Relaxed structures: SrLa3Ti4O12

One point defect at a time was put into SrLa3Ti4O12: La vacancy (site 1 of 3); Sr-on-La antisite (site 3 of 3). The perfect cell has 40 atoms. Its lattice was held, and the atoms relaxed.

SrLa3Ti4O12 (Pmm2), relaxed in r2SCAN+SOC:
{"group": "Pmm2", "cell": {"a": 5.554, "b": 7.822, "c": 5.595}, "sites": [["La", "1b", 0, 0.5, 0.0076], ["La", "1c", 0.5, 0, 0.5091], ["La", "1d", 0.5, 0.5, 0.5008], ["O", "1a", 0, 0, 0.4463], ["O", "1b", 0, 0.5, 0.5687], ["O", "1c", 0.5, 0, 0.0683], ["O", "1d", 0.5, 0.5, 0.9383], ["O", "4i", 0.2508, 0.2878, 0.2529], ["O", "4i", 0.254, 0.2208, 0.7485], ["Sr", "1a", 0, 0, 0.9973], ["Ti", "2g", 0, 0.2483, 0.5036], ["Ti", "2h", 0.5, 0.2491, 0.0012]]}

A neutral La vacancy (site 1 of 3) in SrLa3Ti4O12 (Pmm2), 40-atom cell, relaxed in r2SCAN:
{"group": "Fmm2", "cell": {"a": 11.107, "b": 15.643, "c": 11.185}, "sites": [["La", "4a", 0, 0, 0.2431], ["La", "8b", 0.25, 0.25, 0.0004], ["La", "8d", 0.2483, 0, 0.4984], ["O", "4a", 0, 0, 0.4663], ["O", "4a", 0, 0, 0.9851], ["O", "8b", 0.25, 0.25, 0.2227], ["O", "8c", 0, 0.2492, 0.0224], ["O", "8d", 0.2373, 0, 0.2768], ["O", "16e", 0.125, 0.1099, 0.124], ["O", "16e", 0.1254, 0.1387, 0.3738], ["O", "16e", 0.1317, 0.1391, 0.8804], ["O", "16e", 0.1335, 0.1161, 0.6153], ["Sr", "8c", 0, 0.2469, 0.7514], ["Ti", "8c", 0, 0.1229, 0.9954], ["Ti", "8c", 0, 0.1254, 0.5011], ["Ti", "16e", 0.2474, 0.124, 0.7491]]}

A neutral La vacancy (site 1 of 3) in SrLa3Ti4O12 (Pmm2), 40-atom cell, relaxed in PBEsol:
{"group": "Fmm2", "cell": {"a": 11.036, "b": 15.538, "c": 11.121}, "sites": [["La", "4a", 0, 0, 0.2425], ["La", "8b", 0.25, 0.25, 0.0002], ["La", "8d", 0.2482, 0, 0.4987], ["O", "4a", 0, 0, 0.4649], ["O", "4a", 0, 0, 0.9836], ["O", "8b", 0.25, 0.25, 0.2211], ["O", "8c", 0, 0.2491, 0.0241], ["O", "8d", 0.2368, 0, 0.2785], ["O", "16e", 0.125, 0.109, 0.1241], ["O", "16e", 0.1253, 0.1399, 0.3737], ["O", "16e", 0.1317, 0.1398, 0.8803], ["O", "16e", 0.1336, 0.1153, 0.6151], ["Sr", "8c", 0, 0.2465, 0.7518], ["Ti", "8c", 0, 0.1229, 0.9958], ["Ti", "8c", 0, 0.1255, 0.5007], ["Ti", "16e", 0.2477, 0.1241, 0.7491]]}

A neutral La vacancy (site 1 of 3) in SrLa3Ti4O12 (Pmm2), 40-atom cell, relaxed in r2SCAN+SOC:
{"group": "Fmm2", "cell": {"a": 11.109, "b": 15.643, "c": 11.189}, "sites": [["La", "4a", 0, 0, 0.2569], ["La", "8b", 0.25, 0.25, 0.4996], ["La", "8d", 0.2483, 0, 0.0016], ["O", "4a", 0, 0, 0.0337], ["O", "4a", 0, 0, 0.5149], ["O", "8b", 0.25, 0.25, 0.2774], ["O", "8c", 0, 0.2492, 0.4775], ["O", "8d", 0.2373, 0, 0.2231], ["O", "16e", 0.125, 0.1099, 0.3759], ["O", "16e", 0.1254, 0.1387, 0.1262], ["O", "16e", 0.1317, 0.1392, 0.6196], ["O", "16e", 0.1335, 0.1161, 0.8848], ["Sr", "8c", 0, 0.2469, 0.7486], ["Ti", "8c", 0, 0.1229, 0.5046], ["Ti", "8c", 0, 0.1254, 0.9989], ["Ti", "16e", 0.2474, 0.124, 0.7509]]}

A neutral Sr-on-La antisite (site 3 of 3) in SrLa3Ti4O12 (Pmm2), 40-atom cell, relaxed in r2SCAN:
{"group": "Fmm2", "cell": {"a": 11.107, "b": 15.643, "c": 11.185}, "sites": [["La", "4a", 0, 0, 0.2504], ["La", "8c", 0, 0.2486, 0.746], ["La", "8d", 0.2495, 0, 0.9963], ["O", "4a", 0, 0, 0.0306], ["O", "4a", 0, 0, 0.5234], ["O", "8b", 0.25, 0.25, 0.2751], ["O", "8c", 0, 0.2496, 0.4671], ["O", "8d", 0.2455, 0, 0.2168], ["O", "16e", 0.1223, 0.1399, 0.1265], ["O", "16e", 0.124, 0.1391, 0.6248], ["O", "16e", 0.1244, 0.1076, 0.3731], ["O", "16e", 0.1269, 0.1093, 0.8759], ["Sr", "4a", 0, 0, 0.7488], ["Sr", "8b", 0.25, 0.25, 0.0004], ["Ti", "8c", 0, 0.1245, 0.4996], ["Ti", "8c", 0, 0.1257, 0.9987], ["Ti", "16e", 0.2496, 0.1256, 0.7486]]}

A neutral Sr-on-La antisite (site 3 of 3) in SrLa3Ti4O12 (Pmm2), 40-atom cell, relaxed in PBEsol:
{"group": "Fmm2", "cell": {"a": 11.036, "b": 15.538, "c": 11.121}, "sites": [["La", "4a", 0, 0, 0.2506], ["La", "8c", 0, 0.2486, 0.7456], ["La", "8d", 0.2495, 0, 0.9959], ["O", "4a", 0, 0, 0.0315], ["O", "4a", 0, 0, 0.5245], ["O", "8b", 0.25, 0.25, 0.2762], ["O", "8c", 0, 0.2496, 0.4659], ["O", "8d", 0.2453, 0, 0.2158], ["O", "16e", 0.1222, 0.1405, 0.1266], ["O", "16e", 0.124, 0.1397, 0.6248], ["O", "16e", 0.1244, 0.1068, 0.3731], ["O", "16e", 0.1269, 0.1086, 0.8759], ["Sr", "4a", 0, 0, 0.749], ["Sr", "8b", 0.25, 0.25, 0.0006], ["Ti", "8c", 0, 0.1245, 0.4995], ["Ti", "8c", 0, 0.1256, 0.9988], ["Ti", "16e", 0.2497, 0.1256, 0.7486]]}

A neutral Sr-on-La antisite (site 3 of 3) in SrLa3Ti4O12 (Pmm2), 40-atom cell, relaxed in r2SCAN+SOC:
{"group": "Fmm2", "cell": {"a": 11.109, "b": 15.643, "c": 11.189}, "sites": [["La", "4a", 0, 0, 0.2496], ["La", "8c", 0, 0.2487, 0.754], ["La", "8d", 0.2495, 0, 0.5037], ["O", "4a", 0, 0, 0.4693], ["O", "4a", 0, 0, 0.9766], ["O", "8b", 0.25, 0.25, 0.2249], ["O", "8c", 0, 0.2496, 0.033], ["O", "8d", 0.2455, 0, 0.2833], ["O", "16e", 0.1223, 0.1399, 0.3735], ["O", "16e", 0.124, 0.1391, 0.8752], ["O", "16e", 0.1244, 0.1075, 0.1269], ["O", "16e", 0.1269, 0.1093, 0.6241], ["Sr", "4a", 0, 0, 0.7512], ["Sr", "8b", 0.25, 0.25, 0.4996], ["Ti", "8c", 0, 0.1245, 0.0004], ["Ti", "8c", 0, 0.1257, 0.5013], ["Ti", "16e", 0.2496, 0.1256, 0.7514]]}
